Relaxed structures from a DFT study of a free-standing 1.24 nm thick (100) film of CoSi2 (Fm-3m); 9 atomic layers, both faces Si-terminated, with 7.1 N atoms/nm² adsorbed in an ordered layer on the top face

They can include metastable forms, forms that only their symmetry keeps from distorting, and reference structures, such as a clean host or a free molecule. Many lattices were held, and may come from another functional.

A film (4 Co, 1 N and 10 Si atoms), relaxed in PBEsol:
15
Lattice="3.757 0 0 0 3.757 0 0 0 25.6" pbc="T T F"
Si 1.884 0.004 7.42
Si 0.004 1.883 7.419
Co 1.882 1.882 8.726
Si 1.881 0.003 10.051
Si 0.003 1.88 10.051
Co 0.003 0.001 11.373
Si 0.002 1.88 12.71
Si 1.879 3.756 12.711
Co 1.881 1.876 14.05
Si 0.002 1.879 15.355
Si 1.877 3.755 15.355
Co 3.746 0.01 16.779
Si 0.098 1.858 17.93
Si 1.898 3.658 17.93
N 1.702 2.053 18.719

A film (4 Co, 1 N and 10 Si atoms), relaxed in PBEsol:
15
Lattice="3.757 0 0 0 3.757 0 0 0 25.6" pbc="T T F"
Si 2.023 0 7.567
Si 0.135 1.879 7.567
Co 2.012 1.879 8.875
Si 2 0 10.202
Si 0.13 1.878 10.202
Co 0.118 3.755 11.525
Si 0.11 1.879 12.864
Si 1.996 3.755 12.864
Co 1.986 1.877 14.207
Si 0.107 1.881 15.514
Si 1.988 3.756 15.513
Co 0.119 0.014 16.94
Si 0.008 1.862 18.089
Si 1.965 3.662 18.091
N 2.166 2.059 18.88

A film (4 Co, 1 N and 10 Si atoms), relaxed in PBEsol:
15
Lattice="3.757 0 0 0 3.757 0 0 0 25.6" pbc="T T F"
Si 0.016 1.875 7.472
Si 1.893 3.751 7.472
Co 1.895 1.871 8.782
Si 0.017 1.866 10.112
Si 1.896 3.748 10.112
Co 0.018 3.742 11.436
Si 0.024 1.864 12.775
Si 1.895 3.733 12.775
Co 1.901 1.854 14.128
Si 0.022 1.84 15.421
Si 1.915 3.733 15.421
Co 0.05 3.704 16.832
Si 0.276 1.842 18.071
Si 1.913 3.481 18.071
N 3.133 0.624 18.876

A film (4 Co, 1 N and 10 Si atoms), relaxed in r2SCAN:
15
Lattice="3.757 0 0 0 3.757 0 0 0 25.6" pbc="T T F"
Si 3.675 1.858 7.558
Si 1.798 3.735 7.558
Co 1.796 1.856 8.86
Si 3.675 1.856 10.188
Si 1.795 3.735 10.188
Co 3.674 3.735 11.509
Si 3.672 1.853 12.848
Si 1.793 3.732 12.848
Co 1.793 1.854 14.187
Si 3.671 1.847 15.486
Si 1.787 3.732 15.486
Co 3.655 3.716 16.921
Si 1.811 0.096 18.059
Si 0.035 1.872 18.059
N 1.562 1.623 18.908
